Relaxed point defects in Al2Si2O7 (C2/c)

Each is one defect in a periodic cell, named by the atoms that it adds and removes. Nearby atoms may have rearranged, and its site needn't be the most stable one. Unless it was free, the lattice is the bulk crystal's, which may come from another functional.

One interstitial Zn atom (Al16O56Si16Zn, charge -1, atomic moments summing to 0.6 μB), loosely relaxed in r2SCAN:
89
Lattice="-0.0106 -3.828 -8.7464 -6.9103 -7.656 0.0002 -10.3654 3.828 0.0003" pbc="T T T"
Al -8.144 -10.901 -8.554
Al -11.594 -7.093 -8.487
Al -4.604 -7.075 -8.497
Al -8.193 -3.224 -8.496
O -9.869 -6.904 -7.938
O -5.705 -8.223 -7.782
O -16.85 -6.9 -7.783
O -6.526 -3.109 -7.836
O -12.557 -8.294 -7.691
O -9.169 -4.4 -7.7
O -2.237 -4.396 -7.721
O -13.32 -3.093 -7.745
O -8.862 -9.444 -7.63
O -5.375 -5.6 -7.564
O -12.261 -5.619 -7.481
O -8.834 -1.709 -7.5
Si -9.211 -5.789 -6.927
Si -16.122 -5.714 -6.89
Si -5.729 -2.015 -6.898
Si -12.63 -1.901 -6.862
O -4.287 -2.759 -6.698
O -7.734 -6.373 -6.542
O -14.634 -6.201 -6.461
O -11.145 -2.406 -6.463
Si -2.884 -2.043 -6.277
Si -6.242 -5.818 -6.176
Si -13.112 -5.758 -6.061
Si -9.66 -1.872 -6.074
O -10.171 -8.313 -5.671
O -10.111 -5.604 -5.566
O -6.626 -9.351 -5.485
O -3.127 -5.569 -5.467
O -6.513 -1.83 -5.463
O -6.358 -4.461 -5.388
O -5.458 -6.978 -5.313
O -13.088 -4.379 -5.255
O -2.086 -3.07 -5.255
O -12.441 -6.947 -5.185
O -8.972 -3.076 -5.208
O -9.731 -0.518 -5.235
Al -10.65 -7.132 -4.472
Al -14.18 -3.244 -4.492
Al -10.795 0.669 -4.521
Al -7.304 -3.341 -4.443
Al -10.072 -4.337 -4.247
Al -6.367 -8.147 -4.09
Al -2.965 -4.383 -4.11
Al -6.378 -0.558 -4.14
O -9.054 -7.341 -3.645
O -8.455 -4.716 -3.515
O -15.058 -4.554 -3.457
O -11.002 -3.086 -3.466
O -4.021 -3.208 -3.419
O -4.721 -0.714 -3.368
O -10.904 -5.704 -3.256
O -11.681 -0.572 -3.349
O -7.398 0.609 -3.315
O -7.268 -1.934 -3.211
O -6.704 -6.744 -3.081
O -13.995 -2.046 -3.121
O -10.59 1.86 -3.134
Si -8.21 -6.232 -2.886
Si -14.422 -5.703 -2.493
Si -4.027 -1.908 -2.502
Si -10.996 -1.824 -2.514
Zn -6.196 -4.311 -2.298
O -9.516 -1.357 -2.058
O -13.029 -5.12 -1.934
O -2.558 -1.619 -1.906
Si -11.526 -5.673 -1.756
Si -8.015 -1.847 -1.767
Si -4.473 -5.653 -1.652
Si -11.363 1.885 -1.665
O -8.477 -5.981 -1.244
O -11.797 -2.053 -1.096
O -4.949 -2.094 -1.137
O -8.431 1.78 -1.124
O -7.935 -3.297 -1.049
O -4.571 0.596 -0.963
O -10.731 -4.513 -0.904
O -14.82 -3.207 -0.819
O -13.98 -0.651 -0.801
O -7.291 -0.712 -0.842
O -0.332 -0.686 -0.84
O -11.228 0.567 -0.779
Al -9.051 -4.421 -0.257
Al -5.607 -0.557 -0.156
Al -15.93 -4.347 -0.128
Al -12.364 -0.556 -0.062

One interstitial Zn atom (Al16O56Si16Zn, charge +1, atomic moments summing to 0.7 μB), loosely relaxed in r2SCAN:
89
Lattice="-0.0106 -3.828 -8.7464 -6.9103 -7.656 0.0002 -10.3654 3.828 0.0003" pbc="T T T"
Al -11.711 -7.109 -8.559
Al -4.572 -7.07 -8.558
Al -1.318 -3.281 -8.565
Al -8.238 -3.253 -8.548
O -12.73 -8.303 -7.818
Zn -7.253 -7.613 -7.824
O -10.032 -6.96 -7.814
O -16.903 -6.944 -7.838
O -2.315 -4.483 -7.812
O -9.335 -4.412 -7.844
O -13.344 -3.157 -7.813
O -6.576 -3.184 -7.783
O -5.469 -8.334 -7.682
O -9.091 -9.555 -7.619
O -12.379 -5.637 -7.577
O -5.456 -5.646 -7.559
O -8.903 -1.765 -7.572
Si -9.359 -5.723 -6.96
Si -16.085 -5.912 -6.875
Si -12.68 -1.958 -6.913
Si -5.868 -1.959 -6.929
O -14.642 -6.472 -6.472
O -7.775 -6.115 -6.542
O -11.21 -2.458 -6.483
O -4.409 -2.482 -6.46
Si -13.182 -5.821 -6.146
Si -6.231 -5.67 -6.083
Si -2.904 -1.988 -6.145
Si -9.72 -1.929 -6.142
O -6.648 -9.43 -5.551
O -10.131 -5.596 -5.524
O -3.224 -5.625 -5.539
O -6.725 -1.749 -5.535
O -9.741 -8.275 -5.324
O -12.43 -6.984 -5.272
O -5.6 -6.941 -5.273
O -13.275 -4.469 -5.324
O -2.135 -3.16 -5.288
O -9.008 -3.137 -5.281
O -9.757 -0.572 -5.312
O -6.225 -4.36 -5.221
Al -14.278 -3.279 -4.552
Al -10.778 -7.111 -4.539
Al -7.359 -3.229 -4.528
Al -10.841 0.556 -4.548
Al -6.488 -8.232 -4.164
Al -9.921 -4.397 -4.163
Al -3.045 -4.412 -4.175
Al -6.456 -0.561 -4.183
O -7.53 -7.042 -3.452
O -8.243 -4.519 -3.454
O -11.743 -0.699 -3.456
O -15.193 -4.526 -3.449
O -10.973 -3.225 -3.437
O -4.076 -3.234 -3.421
O -4.79 -0.7 -3.435
O -7.533 0.584 -3.439
O -10.609 -5.894 -3.189
O -14.1 -2.067 -3.201
O -7.142 -2.037 -3.184
O -10.636 1.776 -3.213
Si -14.469 -5.73 -2.591
Si -7.544 -5.72 -2.569
Si -11.005 -1.882 -2.591
Si -4.08 -1.898 -2.566
O -12.977 -5.222 -2.229
O -2.591 -1.402 -2.157
O -9.523 -1.313 -2.248
O -6.06 -5.23 -2.105
Si -11.504 -5.734 -1.808
Si -4.541 -5.716 -1.77
Si -1.09 -1.891 -1.784
Si -8.055 -1.835 -1.836
O -8.436 -5.909 -1.189
O -11.82 -2.057 -1.164
O -8.39 1.769 -1.17
O -4.92 -2.061 -1.137
O -8.164 -3.214 -1.022
O -10.82 -4.52 -0.937
O -3.777 -4.506 -0.943
O -14.9 -3.216 -0.89
O -7.321 -0.716 -0.887
O -0.368 -0.678 -0.934
O -11.431 0.599 -0.93
O -4.618 0.603 -0.921
Al -9.193 -4.466 -0.232
Al -12.465 -0.585 -0.191
Al -5.648 -0.577 -0.179
Al -9.069 3.257 -0.202

One interstitial P atom (Al16O56PSi16, charge -3), loosely relaxed in r2SCAN:
89
Lattice="-0.0106 -3.828 -8.7464 -6.9103 -7.656 0.0002 -10.3654 3.828 0.0003" pbc="T T T"
Al -8.244 -3.27 -8.566
Al -8.163 -10.845 -8.518
Al -4.715 -7.155 -8.45
Al -11.621 -7.09 -8.533
O -13.312 -3.008 -7.979
O -12.697 -8.307 -7.874
P -6.787 -7.859 -7.938
O -9.439 -4.366 -7.921
O -16.868 -7.003 -7.783
O -9.975 -6.91 -7.771
O -6.583 -3.162 -7.846
O -2.244 -4.381 -7.744
O -9.08 -9.508 -7.603
O -12.429 -5.644 -7.611
O -8.895 -1.785 -7.557
O -5.245 -5.444 -7.495
O -14.739 -4.697 -7.118
Si -5.854 -1.96 -6.983
Si -12.675 -1.923 -6.967
Si -16.096 -5.723 -6.917
Si -9.382 -5.627 -6.941
O -11.214 -2.498 -6.554
O -4.395 -2.458 -6.497
O -7.898 -5.742 -6.358
O -14.804 -6.766 -6.297
Si -13.487 -5.737 -6.268
Si -6.268 -5.782 -6.213
Si -2.901 -1.928 -6.158
Si -9.739 -1.963 -6.149
O -3.165 -5.633 -5.551
O -6.711 -1.79 -5.595
O -10.267 -5.513 -5.549
O -6.59 -9.499 -5.438
O -12.536 -6.953 -5.36
O -9.826 -8.215 -5.332
O -6.137 -4.427 -5.271
O -8.994 -3.169 -5.317
O -2.157 -3.092 -5.258
O -5.596 -6.921 -5.189
O -13.212 -4.527 -5.183
O -9.866 -0.683 -5.238
Al -10.918 -7.029 -4.616
Al -14.263 -3.282 -4.578
Al -7.298 -3.313 -4.608
Al -10.834 0.58 -4.541
Al -6.517 -0.506 -4.305
Al -6.46 -8.245 -4.161
Al -9.92 -4.385 -4.164
Al -3.078 -4.388 -4.201
O -8.226 -4.596 -3.546
O -11.802 -0.665 -3.455
O -4.839 -0.681 -3.488
O -7.56 -7.125 -3.414
O -15.175 -4.509 -3.402
O -4.093 -3.201 -3.433
O -10.881 -3.146 -3.418
O -7.208 -2.004 -3.297
O -7.446 0.616 -3.339
O -10.642 -5.859 -3.194
O -14.076 -2.063 -3.215
O -10.63 1.771 -3.169
Si -7.552 -5.758 -2.604
Si -4.115 -1.854 -2.578
Si -10.965 -1.787 -2.595
Si -14.41 -5.674 -2.542
O -9.536 -1.033 -2.369
O -6.046 -5.259 -2.266
O -2.604 -1.374 -2.188
O -12.935 -5.136 -2.137
Si -8.126 -1.747 -1.954
Si -4.558 -5.703 -1.803
Si -1.111 -1.869 -1.777
Si -11.443 -5.679 -1.747
O -8.552 -3.125 -1.364
O -8.387 -5.898 -1.196
O -11.745 -2.035 -1.163
O -4.91 -2.036 -1.156
O -8.358 1.8 -1.137
O -3.8 -4.514 -0.972
O -11.463 0.59 -0.98
O -14.95 -3.204 -0.925
O -7.338 -0.751 -0.893
O -0.374 -0.693 -0.895
O -4.631 0.606 -0.945
O -10.715 -4.536 -0.847
Al -12.512 -0.571 -0.199
Al -5.626 -0.613 -0.193
Al -8.911 -4.308 -0.128
Al -9.075 3.284 -0.136

One interstitial P atom (Al16O56PSi16, charge -1), loosely relaxed in r2SCAN:
89
Lattice="-0.0106 -3.828 -8.7464 -6.9103 -7.656 0.0002 -10.3654 3.828 0.0003" pbc="T T T"
Al -11.805 -7.113 -8.689
Al -8.217 -10.875 -8.57
Al -4.634 -7.034 -8.606
Al -8.258 -3.212 -8.619
O -10.213 -6.866 -7.972
O -12.741 -8.325 -7.871
O -16.908 -6.899 -7.861
O -9.404 -4.338 -7.938
O -6.62 -3.171 -7.856
O -13.343 -3.091 -7.873
O -5.559 -8.272 -7.837
O -2.311 -4.393 -7.772
O -12.436 -5.619 -7.664
O -9.051 -9.47 -7.639
O -5.265 -5.516 -7.62
O -8.873 -1.709 -7.608
Si -9.52 -5.673 -7.071
Si -16.115 -5.76 -6.975
Si -5.849 -1.999 -7.001
Si -12.66 -1.921 -6.952
O -4.411 -2.686 -6.694
P -7.82 -6.895 -6.565
O -14.669 -6.362 -6.564
O -11.172 -2.444 -6.589
Si -2.988 -2.036 -6.258
Si -13.214 -5.755 -6.211
Si -6.072 -5.7 -6.186
Si -9.7 -1.91 -6.186
O -6.563 -9.425 -5.569
O -10.293 -5.507 -5.607
O -6.639 -1.772 -5.568
O -10.224 -8.332 -5.548
O -3.105 -5.59 -5.527
O -13.165 -4.396 -5.395
O -12.542 -6.926 -5.287
O -5.38 -6.895 -5.309
O -6.191 -4.381 -5.299
O -8.97 -3.133 -5.335
O -2.13 -3.071 -5.316
O -9.766 -0.587 -5.31
O -8.005 -7.273 -4.999
Al -10.868 -7.048 -4.622
Al -7.31 -3.265 -4.587
Al -10.796 0.658 -4.617
Al -14.177 -3.264 -4.537
Al -6.527 -8.045 -4.24
Al -9.884 -4.399 -4.209
Al -3.01 -4.353 -4.204
Al -6.484 -0.554 -4.217
O -15.104 -4.554 -3.559
O -8.189 -4.566 -3.507
O -10.932 -3.196 -3.498
O -4.058 -3.145 -3.515
O -11.709 -0.643 -3.505
O -4.838 -0.624 -3.434
O -7.561 0.55 -3.421
O -10.658 1.88 -3.257
O -10.579 -5.886 -3.239
O -7.166 -2.052 -3.236
O -14.12 -1.981 -3.222
O -6.8 -6.921 -2.911
Si -10.99 -1.846 -2.651
Si -14.46 -5.718 -2.646
Si -4.093 -1.837 -2.616
Si -7.368 -5.536 -2.439
O -12.948 -5.246 -2.258
O -9.512 -1.314 -2.26
O -2.602 -1.337 -2.199
O -5.986 -4.77 -2.005
Si -11.453 -5.727 -1.843
Si -4.572 -5.577 -1.8
Si -8.038 -1.844 -1.849
Si -1.098 -1.848 -1.826
O -11.865 -2.039 -1.265
O -4.943 -2.027 -1.215
O -8.391 1.841 -1.217
O -8.346 -5.778 -1.136
O -10.778 -4.513 -0.987
O -3.724 -4.419 -0.995
O -8.128 -3.17 -0.988
O -11.433 0.603 -1.031
O -14.962 -3.102 -0.947
O -7.316 -0.676 -0.947
O -0.428 -0.714 -0.853
O -4.575 0.618 -0.949
Al -16.005 -4.323 -0.245
Al -12.469 -0.539 -0.24
Al -5.636 -0.549 -0.23
Al -9.136 -4.318 -0.143

One interstitial P atom (Al16O56PSi16, charge +1), loosely relaxed in r2SCAN:
89
Lattice="-0.0106 -3.828 -8.7464 -6.9103 -7.656 0.0002 -10.3654 3.828 0.0003" pbc="T T T"
Al -11.67 -7.103 -8.56
Al -4.658 -6.991 -8.584
Al -1.356 -3.314 -8.55
Al -8.214 -3.276 -8.546
O -12.717 -8.289 -7.835
O -16.933 -7.008 -7.827
O -9.989 -6.994 -7.819
O -2.346 -4.512 -7.798
O -9.285 -4.45 -7.84
O -13.414 -3.185 -7.794
O -6.56 -3.171 -7.804
O -5.543 -8.449 -7.712
O -9.027 -9.548 -7.591
O -12.389 -5.643 -7.582
O -8.914 -1.793 -7.575
O -5.364 -5.575 -7.541
Si -9.262 -5.784 -6.976
Si -5.846 -1.952 -6.956
Si -12.714 -1.995 -6.909
Si -16.139 -5.992 -6.832
O -7.726 -6.274 -6.676
O -11.231 -2.503 -6.509
O -4.388 -2.465 -6.479
O -14.665 -6.483 -6.438
Si -13.195 -5.823 -6.155
Si -6.255 -5.768 -6.16
Si -9.749 -1.957 -6.156
Si -2.882 -1.975 -6.145
O -6.702 -1.769 -5.556
O -6.697 -9.48 -5.535
O -10.055 -5.617 -5.541
O -3.211 -5.648 -5.504
O -9.727 -8.272 -5.315
O -12.421 -6.983 -5.302
O -5.582 -7.019 -5.334
O -13.265 -4.476 -5.321
O -6.299 -4.465 -5.257
O -2.167 -3.164 -5.269
O -9.013 -3.138 -5.282
O -9.806 -0.593 -5.331
Al -10.769 -7.09 -4.568
Al -14.297 -3.292 -4.564
Al -7.348 -3.257 -4.573
Al -10.879 0.528 -4.53
Al -6.453 -8.276 -4.19
Al -9.923 -4.392 -4.187
Al -3.106 -4.395 -4.177
Al -6.432 -0.567 -4.213
O -15.169 -4.556 -3.464
O -8.244 -4.549 -3.464
O -4.776 -0.668 -3.468
O -7.381 -7.035 -3.414
O -10.949 -3.204 -3.435
O -4.125 -3.211 -3.41
O -11.807 -0.71 -3.443
O -7.489 0.562 -3.414
O -10.618 -5.866 -3.216
O -14.285 -2.024 -3.215
O -7.145 -2.044 -3.225
O -10.582 1.735 -3.198
Si -7.639 -5.754 -2.55
Si -14.44 -5.736 -2.586
Si -11.014 -1.864 -2.587
Si -4.034 -1.84 -2.602
O -2.52 -1.357 -2.303
O -9.544 -1.218 -2.285
O -12.964 -5.177 -2.231
Si -8.074 -1.763 -1.908
Si -11.483 -5.686 -1.812
O -6.209 -5.151 -1.806
Si -1.081 -1.901 -1.805
Si -4.579 -5.703 -1.726
O -8.561 -5.991 -1.218
O -8.291 -3.195 -1.178
O -11.825 -2.046 -1.162
O -8.372 1.755 -1.169
O -4.757 -1.911 -1.14
O -10.781 -4.494 -0.934
O -3.818 -4.496 -0.935
O -14.961 -3.226 -0.906
O -7.293 -0.734 -0.905
O -0.381 -0.697 -0.931
O -11.5 0.609 -0.926
O -4.609 0.669 -0.912
Al -9.145 -4.47 -0.167
P -6.763 -4.019 -0.168
Al -12.514 -0.582 -0.175
Al -5.601 -0.548 -0.183
Al -9.091 3.218 -0.203

One interstitial P atom (Al16O56PSi16, charge +3), loosely relaxed in r2SCAN:
89
Lattice="-0.0106 -3.828 -8.7464 -6.9103 -7.656 0.0002 -10.3654 3.828 0.0003" pbc="T T T"
Al -11.724 -7.093 -8.571
Al -4.55 -6.947 -8.621
Al -1.363 -3.349 -8.566
Al -8.183 -3.204 -8.571
P -7.374 -7.609 -8.155
O -5.914 -7.921 -8.032
O -9.992 -6.963 -7.894
O -2.334 -4.587 -7.858
O -12.639 -8.296 -7.754
O -16.934 -6.96 -7.849
O -9.222 -4.392 -7.81
O -6.547 -3.12 -7.808
O -13.386 -3.221 -7.743
O -9.233 -9.748 -7.574
O -12.338 -5.63 -7.561
O -5.279 -5.484 -7.554
O -8.904 -1.736 -7.595
O -7.627 -6.341 -6.964
Si -9.312 -5.752 -7.029
Si -12.725 -1.992 -6.879
Si -5.864 -1.952 -6.883
Si -16.211 -6.62 -6.452
O -14.657 -6.368 -6.534
O -11.226 -2.398 -6.408
O -4.482 -2.561 -6.301
Si -6.143 -5.711 -6.186
Si -9.718 -1.937 -6.193
Si -13.168 -5.793 -6.144
Si -2.963 -2.077 -6.076
O -6.711 -9.469 -5.497
O -9.92 -5.635 -5.533
O -3.244 -5.633 -5.501
O -6.777 -1.722 -5.527
O -9.708 -0.372 -5.516
O -9.723 -8.311 -5.37
O -12.405 -6.957 -5.279
O -5.588 -6.974 -5.331
O -13.245 -4.465 -5.292
O -6.512 -4.462 -5.336
O -2.15 -3.217 -5.223
O -9.053 -3.023 -5.195
Al -10.726 -7.125 -4.569
Al -14.277 -3.295 -4.532
Al -7.381 -3.209 -4.511
Al -10.922 0.59 -4.42
Al -6.513 -8.207 -4.164
Al -6.416 -0.531 -4.195
Al -3.03 -4.463 -4.113
Al -9.914 -4.396 -4.149
O -7.578 -6.999 -3.499
O -15.216 -4.523 -3.462
O -4.756 -0.688 -3.476
O -7.602 0.566 -3.506
O -11.032 -3.28 -3.433
O -4.069 -3.258 -3.397
O -11.641 -0.754 -3.446
O -8.267 -4.428 -3.345
O -10.59 -5.889 -3.237
O -14.087 -2.08 -3.167
O -7.055 -2.032 -3.173
O -10.628 1.791 -3.152
Si -14.497 -5.749 -2.628
Si -7.569 -5.709 -2.564
Si -4.069 -1.886 -2.594
Si -10.982 -1.973 -2.545
O -12.991 -5.292 -2.263
O -2.584 -1.403 -2.174
O -6.073 -5.26 -2.112
O -9.453 -1.563 -2.122
Si -11.489 -5.714 -1.862
Si -7.895 -1.759 -1.821
Si -4.552 -5.717 -1.747
Si -1.108 -1.893 -1.742
O -11.857 -2.052 -1.159
O -4.915 -1.973 -1.175
O -8.42 1.774 -1.203
O -8.435 -5.884 -1.145
O -10.821 -4.481 -0.983
O -3.823 -4.498 -0.896
O -14.876 -3.223 -0.883
O -0.386 -0.654 -0.948
O -7.235 -0.578 -0.935
O -11.451 0.6 -0.883
O -4.497 0.665 -0.922
O -7.691 -3.064 -0.802
Al -15.992 -4.39 -0.271
Al -12.502 -0.591 -0.173
Al -5.553 -0.466 -0.178
Al -9.332 -4.68 -0.065

One interstitial P atom (Al16O56PSi16, charge +5), loosely relaxed in r2SCAN:
89
Lattice="-0.0106 -3.828 -8.7464 -6.9103 -7.656 0.0002 -10.3654 3.828 0.0003" pbc="T T T"
Al -4.812 -7.097 -8.551
Al -11.67 -7.003 -8.557
O -12.739 -8.169 -7.851
O -9.923 -6.728 -7.928
O -2.53 -4.401 -7.89
O -6.391 -3.062 -7.93
O -6.14 -8.165 -7.848
O -13.512 -3.155 -7.832
O -16.879 -6.804 -7.573
O -12.347 -5.56 -7.555
O -5.39 -5.595 -7.563
O -9.232 -3.976 -7.628
O -8.869 -1.369 -7.48
O -8.49 -9.056 -7.399
P -6.919 -9.191 -7.13
Si -2.456 -5.738 -7.017
Si -5.724 -1.838 -6.998
Si -9.273 -5.626 -6.921
O -11.266 -2.387 -6.732
O -4.153 -2.223 -6.727
O -7.752 -6.003 -6.627
Si -9.723 -2.628 -6.637
O -14.573 -6.545 -6.489
Si -8.847 0.088 -6.539
Si -13.134 -5.817 -6.134
Si -6.225 -5.655 -6.141
Si -2.745 -1.849 -6.058
O -6.805 -9.235 -5.603
O -6.615 -1.725 -5.607
O -3.181 -5.613 -5.548
O -10.127 -5.478 -5.548
O -2.06 -3.139 -5.35
O -12.358 -6.973 -5.276
O -5.611 -6.909 -5.272
O -13.305 -4.493 -5.294
O -6.176 -4.308 -5.312
O -9.019 -3.07 -5.276
O -9.601 -0.396 -5.25
O -9.632 -8.181 -5.204
Al -14.278 -3.251 -4.572
Al -7.304 -3.22 -4.575
Al -10.744 -7.033 -4.521
Al -10.857 0.531 -4.48
Al -3.002 -4.442 -4.177
Al -6.38 -0.558 -4.19
Al -6.49 -8.114 -4.14
Al -9.91 -4.346 -4.117
O -8.231 -4.469 -3.478
O -11.678 -0.72 -3.478
O -7.506 0.588 -3.509
O -7.593 -7.033 -3.372
O -15.186 -4.512 -3.425
O -10.996 -3.239 -3.381
O -3.875 -3.155 -3.413
O -4.741 -0.639 -3.4
O -10.562 -5.842 -3.173
O -14.123 -2.032 -3.203
O -7.081 -2.03 -3.243
O -10.637 1.797 -3.246
Si -14.433 -5.746 -2.647
Si -7.59 -5.667 -2.554
Si -4.06 -1.856 -2.561
Si -10.979 -1.891 -2.543
O -12.954 -5.409 -2.051
O -6.111 -5.203 -2.122
O -9.465 -1.414 -2.13
O -2.571 -1.243 -2.023
Si -7.944 -1.922 -1.854
Si -11.395 -5.672 -1.769
Si -4.612 -5.712 -1.797
Si -1.066 -1.976 -1.823
O -8.55 -5.9 -1.177
O -11.896 -2.026 -1.178
O -4.881 -2.038 -1.155
O -8.445 1.715 -1.216
O -7.91 -3.261 -0.997
O -11.529 0.545 -0.964
O -15.006 -3.227 -0.929
O -7.173 -0.756 -0.934
O -0.497 -0.718 -0.929
O -4.203 0.59 -0.893
O -10.747 -4.476 -0.846
O -3.953 -4.548 -0.846
Al -2.312 0.116 -0.715
Al -16.09 -4.441 -0.497
Al -9.062 -4.288 -0.259
Al -12.625 -0.585 -0.191
Al -5.453 -0.569 -0.172
Al -7.938 0.514 -0.022

One interstitial P atom (Al16O56PSi16, charge -2, atomic moments summing to 0.5 μB), loosely relaxed in r2SCAN:
89
Lattice="-0.0106 -3.828 -8.7464 -6.9103 -7.656 0.0002 -10.3654 3.828 0.0003" pbc="T T T"
Al -8.229 -3.261 -8.551
Al -8.185 -10.87 -8.529
Al -11.635 -7.08 -8.524
Al -4.675 -7.146 -8.459
P -6.772 -8.058 -8.208
O -13.308 -3.016 -7.965
O -12.7 -8.302 -7.861
O -16.884 -7.039 -7.774
O -9.966 -6.935 -7.775
O -9.345 -4.397 -7.849
O -2.276 -4.39 -7.754
O -6.573 -3.172 -7.81
O -9.079 -9.507 -7.611
O -12.428 -5.634 -7.606
O -8.898 -1.789 -7.559
O -5.333 -5.523 -7.485
O -14.786 -4.694 -7.113
Si -12.676 -1.922 -6.958
Si -5.855 -1.949 -6.964
Si -16.074 -5.792 -6.912
Si -9.298 -5.698 -6.933
O -7.767 -6.02 -6.488
O -11.216 -2.485 -6.542
O -4.4 -2.472 -6.485
O -14.778 -6.768 -6.296
Si -13.47 -5.717 -6.258
Si -2.904 -1.938 -6.163
Si -6.229 -5.66 -6.105
Si -9.74 -1.949 -6.147
O -3.192 -5.619 -5.556
O -6.716 -1.756 -5.578
O -6.617 -9.459 -5.486
O -10.142 -5.555 -5.528
O -12.511 -6.921 -5.352
O -9.818 -8.232 -5.331
O -9 -3.153 -5.306
O -2.153 -3.103 -5.271
O -5.602 -6.908 -5.236
O -13.198 -4.505 -5.179
O -6.185 -4.342 -5.22
O -9.851 -0.66 -5.241
Al -10.89 -7.037 -4.605
Al -14.262 -3.278 -4.579
Al -7.345 -3.226 -4.556
Al -10.84 0.587 -4.551
Al -6.505 -0.47 -4.296
Al -6.475 -8.238 -4.173
Al -9.921 -4.38 -4.155
Al -3.068 -4.381 -4.191
O -7.564 -7.097 -3.451
O -8.226 -4.566 -3.527
O -4.834 -0.673 -3.479
O -15.192 -4.495 -3.417
O -4.099 -3.202 -3.428
O -10.874 -3.136 -3.412
O -11.799 -0.66 -3.45
O -7.462 0.636 -3.351
O -7.21 -1.966 -3.264
O -10.655 -5.847 -3.193
O -14.092 -2.057 -3.22
O -10.632 1.782 -3.191
Si -7.562 -5.751 -2.61
Si -4.112 -1.852 -2.575
Si -10.962 -1.78 -2.589
Si -14.426 -5.66 -2.549
O -9.541 -1.012 -2.353
O -6.058 -5.261 -2.234
O -2.6 -1.375 -2.193
O -12.955 -5.112 -2.148
Si -8.14 -1.727 -1.93
Si -11.477 -5.676 -1.758
Si -4.556 -5.709 -1.8
Si -1.108 -1.873 -1.788
O -8.569 -3.108 -1.342
O -8.415 -5.911 -1.212
O -11.739 -2.024 -1.154
O -4.893 -2.025 -1.135
O -8.363 1.801 -1.138
O -3.799 -4.517 -0.966
O -11.445 0.597 -0.969
O -10.745 -4.534 -0.855
O -14.954 -3.201 -0.91
O -7.337 -0.741 -0.882
O -0.377 -0.685 -0.917
O -4.657 0.615 -0.947
Al -9.002 -4.34 -0.176
Al -12.5 -0.567 -0.2
Al -5.636 -0.611 -0.188
Al -9.081 3.268 -0.15

One interstitial P atom (Al16O56PSi16, atomic moments summing to 0.6 μB), relaxed in r2SCAN:
89
Lattice="-0.0106 -3.828 -8.7464 -6.9103 -7.656 0.0002 -10.3654 3.828 0.0003" pbc="T T T"
P -6.903 -7.694 -8.72
Al -4.714 -7.043 -8.59
Al -1.325 -3.296 -8.575
Al -11.649 -7.104 -8.547
Al -8.226 -3.276 -8.55
O -9.315 -4.441 -7.854
O -12.701 -8.29 -7.821
O -16.909 -6.972 -7.838
O -9.978 -6.982 -7.792
O -2.305 -4.519 -7.831
O -13.434 -3.182 -7.823
O -6.578 -3.165 -7.802
O -9.055 -9.578 -7.61
O -12.402 -5.647 -7.587
O -8.924 -1.791 -7.578
O -5.519 -8.354 -7.548
O -5.354 -5.547 -7.506
Si -9.281 -5.751 -6.948
Si -12.72 -1.999 -6.941
Si -5.852 -1.957 -6.948
Si -16.13 -5.952 -6.83
O -7.761 -6.109 -6.497
O -11.241 -2.518 -6.517
O -4.399 -2.489 -6.481
O -14.668 -6.504 -6.443
Si -13.204 -5.836 -6.158
Si -9.759 -1.968 -6.161
Si -2.893 -1.993 -6.16
Si -6.235 -5.697 -6.113
O -6.713 -1.755 -5.555
O -6.691 -9.489 -5.518
O -10.129 -5.597 -5.539
O -3.215 -5.644 -5.537
O -9.757 -8.284 -5.34
O -12.428 -6.987 -5.293
O -13.287 -4.488 -5.325
O -2.158 -3.169 -5.278
O -9.008 -3.146 -5.293
O -9.813 -0.609 -5.335
O -5.603 -6.948 -5.247
O -6.201 -4.374 -5.236
Al -10.77 -7.097 -4.563
Al -14.29 -3.288 -4.564
Al -7.344 -3.26 -4.555
Al -10.864 0.529 -4.533
Al -6.493 -8.259 -4.187
Al -9.913 -4.402 -4.175
Al -3.071 -4.42 -4.18
Al -6.433 -0.567 -4.206
O -7.625 -7.142 -3.5
O -8.232 -4.577 -3.507
O -15.196 -4.542 -3.45
O -11.778 -0.706 -3.452
O -4.773 -0.694 -3.468
O -10.907 -3.199 -3.41
O -4.077 -3.233 -3.396
O -7.477 0.583 -3.418
O -10.627 -5.873 -3.204
O -14.079 -2.091 -3.202
O -7.154 -2.029 -3.222
O -10.582 1.719 -3.187
Si -7.6 -5.816 -2.629
Si -14.444 -5.72 -2.583
Si -4.033 -1.863 -2.586
Si -10.991 -1.848 -2.581
O -2.529 -1.359 -2.269
O -9.536 -1.155 -2.31
O -6.077 -5.392 -2.245
O -12.965 -5.165 -2.225
Si -8.09 -1.755 -1.906
Si -4.561 -5.763 -1.794
Si -11.487 -5.69 -1.799
Si -1.081 -1.901 -1.799
O -8.48 -5.97 -1.237
O -8.379 -3.17 -1.217
O -11.791 -2.041 -1.151
O -8.37 1.754 -1.167
O -4.778 -1.935 -1.135
O -10.776 -4.517 -0.908
O -3.859 -4.541 -0.939
O -14.902 -3.248 -0.892
O -7.302 -0.731 -0.9
O -0.354 -0.698 -0.94
O -11.518 0.606 -0.924
O -4.635 0.652 -0.919
Al -9.115 -4.463 -0.164
Al -12.55 -0.591 -0.192
Al -5.611 -0.568 -0.17
Al -9.071 3.236 -0.197
